Relaxed surfaces of GaAs3In2Zn3Te3 (Pmm2)

Miller indices refer to the conventional cell with roughly a = 4.2 Å, b = 12.7 Å, c = 6.0 Å. A slab's termination, or an adsorbate's site, needn't be the most stable one. Unless it was free, the lattice is the bulk crystal's, which may come from another functional.

A (010) slab (3 As, 1 Ga, 2 In, 3 Te and 3 Zn atoms), relaxed in r2SCAN+rVV10 with the first 4 atoms held:
12
Lattice="4.2418 0 0 0 6.0076 0 0 0 24.9834" pbc="T T F"
As 0 4.618 11.506
In 2.121 3.087 11.601
As 2.121 1.328 13.549
Ga 0 5.989 13.549
Te 0 4.675 7.009
Zn 2.121 3.415 7.671
Te 2.121 1.43 9.3
Zn 0 5.835 9.389
In 2.121 3.034 15.581
As 0 4.584 15.564
Zn 0 0.319 17.196
Te 2.121 1.574 18.024

A (010) slab (6 As, 2 Ga, 4 In, 6 Te and 6 Zn atoms), relaxed in r2SCAN+rVV10:
24
Lattice="4.2418 0 0 0 12.0152 0 0 0 27.0971" pbc="T T F"
Te 0 10.63 7.007
Zn 2.121 9.445 7.693
Te 2.121 1.56 9.044
Te 2.121 7.319 9.207
Zn 0 0.012 9.326
Zn 0 6.077 10.016
As 0 10.57 11.355
In 2.121 2.871 11.47
In 2.121 9.041 11.641
As 0 4.418 11.67
Ga 0 11.871 13.44
As 2.121 1.223 13.532
As 2.121 7.23 13.565
Ga 0 5.863 13.657
As 0 10.426 15.427
In 2.121 3.034 15.456
In 2.121 8.879 15.627
As 0 4.562 15.743
Zn 0 0.07 17.081
Zn 0 6.02 17.771
Te 2.121 1.311 17.89
Te 2.121 7.568 18.053
Zn 2.121 3.438 19.404
Te 0 4.623 20.09

A (132) slab (15 As, 5 Ga, 10 In, 15 Te and 15 Zn atoms), relaxed in r2SCAN+rVV10 with the first 12 atoms held:
60
Lattice="10.3954 0 0 -0.0101 14.7251 0 0 0 23.1315" pbc="T T F"
As 2.498 0.071 11.443
Zn 3.402 4.82 11.418
In 6.976 2.266 11.536
Te 6.035 4.937 11.541
Te 9.497 9.824 11.529
Ga 10.385 0.007 11.553
As 9.592 2.336 11.604
Zn -0.005 7.362 11.566
Te 2.604 7.355 11.579
Zn 6.864 9.99 11.568
As 6.12 12.297 11.687
In 3.505 12.392 11.714
As 9.38 2.515 7.083
As 6.299 4.873 7.077
Te 2.719 7.421 7.061
Te 9.638 10.018 7.095
Te 6.104 12.408 7.064
As 2.763 0.28 7.181
In 0.237 0.33 7.809
In 3.847 4.938 7.809
Zn 0.268 7.764 7.768
Zn 7.164 10.177 7.784
Zn 3.617 12.869 7.791
Ga 7.096 2.738 7.877
Zn 6.827 5.989 9.191
In 10.364 3.469 9.335
Ga 3.382 1.194 9.356
As 5.894 1.239 9.373
Te 9.479 6.166 9.41
Zn 3.444 8.537 9.351
Te 6.071 8.556 9.448
Te 2.592 11.042 9.37
Zn 10.337 11.173 9.38
As 2.59 3.523 9.545
In 6.961 13.558 9.515
As 9.582 13.471 9.587
As 9.408 13.526 13.523
Zn 10.262 3.526 13.642
Te 6.001 8.555 13.649
In 3.501 1.056 13.694
As 6.121 1.109 13.705
Te 2.531 3.72 13.683
Te 9.512 6.09 13.697
Ga 6.899 13.511 13.697
Zn 6.893 6.068 13.808
Zn 3.363 8.663 13.825
As 2.656 11.008 13.785
In 0.034 11.12 13.937
Ga 3.745 12.596 15.234
In 0.325 0.152 15.294
Zn 7.077 2.643 15.255
Zn 3.677 5.32 15.359
Zn 0.099 7.854 15.355
In 7.244 10.344 15.424
As 6.098 12.63 15.87
Te 9.565 2.576 16.036
Te 6.123 4.923 16.037
As 2.79 14.685 16.023
Te 2.596 7.529 16.061
As 9.673 9.956 16.164

A (100) slab (9 As, 3 Ga, 6 In, 9 Te and 9 Zn atoms), relaxed in r2SCAN+rVV10 with the first 12 atoms held:
36
Lattice="6.0076 0 0 0 12.7571 0 0 0 24.9446" pbc="T T F"
As 1.328 0 11.412
In 3.087 1.948 11.412
Te 1.458 4.265 11.412
Zn 3.004 6.379 11.412
Te 1.458 8.492 11.412
In 3.087 10.81 11.412
Ga 5.989 0 13.533
As 4.618 2.043 13.533
Zn 5.904 4.102 13.533
Te 4.524 6.379 13.533
Zn 5.904 8.656 13.533
As 4.618 10.714 13.533
Te 1.346 4.256 6.891
Te 1.346 8.501 6.891
As 1.118 0 7.06
Zn 2.588 6.379 7.642
In 2.68 1.941 7.707
In 2.68 10.816 7.707
Zn 6.003 4.141 9.197
Zn 6.003 8.617 9.197
Ga 0.012 0 9.299
As 4.681 2.082 9.298
Te 4.552 6.379 9.264
As 4.681 10.675 9.298
As 1.377 0 15.545
Te 1.479 4.289 15.64
Te 1.479 8.468 15.64
In 3.113 1.978 15.742
In 3.113 10.779 15.742
Zn 3.09 6.379 15.789
Ga 5.574 0 17.227
Zn 5.485 4.052 17.343
Zn 5.485 8.705 17.343
As 4.436 1.992 17.998
Te 4.439 6.379 17.995
As 4.436 10.765 17.998

A (001) slab (12 As, 4 Ga, 8 In, 12 Te and 12 Zn atoms), relaxed in r2SCAN+rVV10 with the first 18 atoms held:
48
Lattice="8.4837 0 0 4.2418 12.7571 0 0 0 26.4407" pbc="T T F"
Te 4.242 6.379 11.797
Te 8.484 6.379 11.797
As 4.242 2.043 11.892
As 8.484 2.043 11.892
As 4.242 10.714 11.892
As 8.484 10.714 11.892
Zn 4.242 4.102 13.178
Zn 8.484 4.102 13.178
Zn 4.242 8.656 13.178
Zn 8.484 8.656 13.178
Ga 0 0 13.263
Ga 4.242 0 13.263
As 2.121 0 14.609
As 6.363 0 14.609
Te 2.121 4.265 14.739
Te 6.363 4.265 14.739
Te 6.363 8.492 14.739
Te 10.605 8.492 14.739
Ga 0 0 8.525
As 2.299 0 8.523
As 6.185 0 8.523
Te 1.817 4.264 8.622
Zn 4.242 4.293 8.565
Te 6.667 4.264 8.622
Te 6.059 8.493 8.622
Zn 8.484 8.464 8.565
Te 10.908 8.493 8.622
Zn 2.121 6.379 10.263
Zn 6.363 6.379 10.263
In 2.112 1.942 10.369
In 6.372 1.942 10.369
In 6.354 10.815 10.369
In 10.613 10.815 10.369
In 2.048 1.956 16.393
In 6.435 1.956 16.393
Zn 2.121 6.379 16.356
Zn 6.363 6.379 16.356
In 6.29 10.801 16.393
In 10.677 10.801 16.393
As 4.242 2.282 17.946
Te 4.242 6.147 17.925
Te 8.484 6.611 17.925
As 8.484 10.475 17.946
As 8.484 1.826 18.046
Zn 8.484 4.132 18.048
Zn 4.242 8.625 18.048
As 4.242 10.931 18.046
Ga 4.242 0 18.079
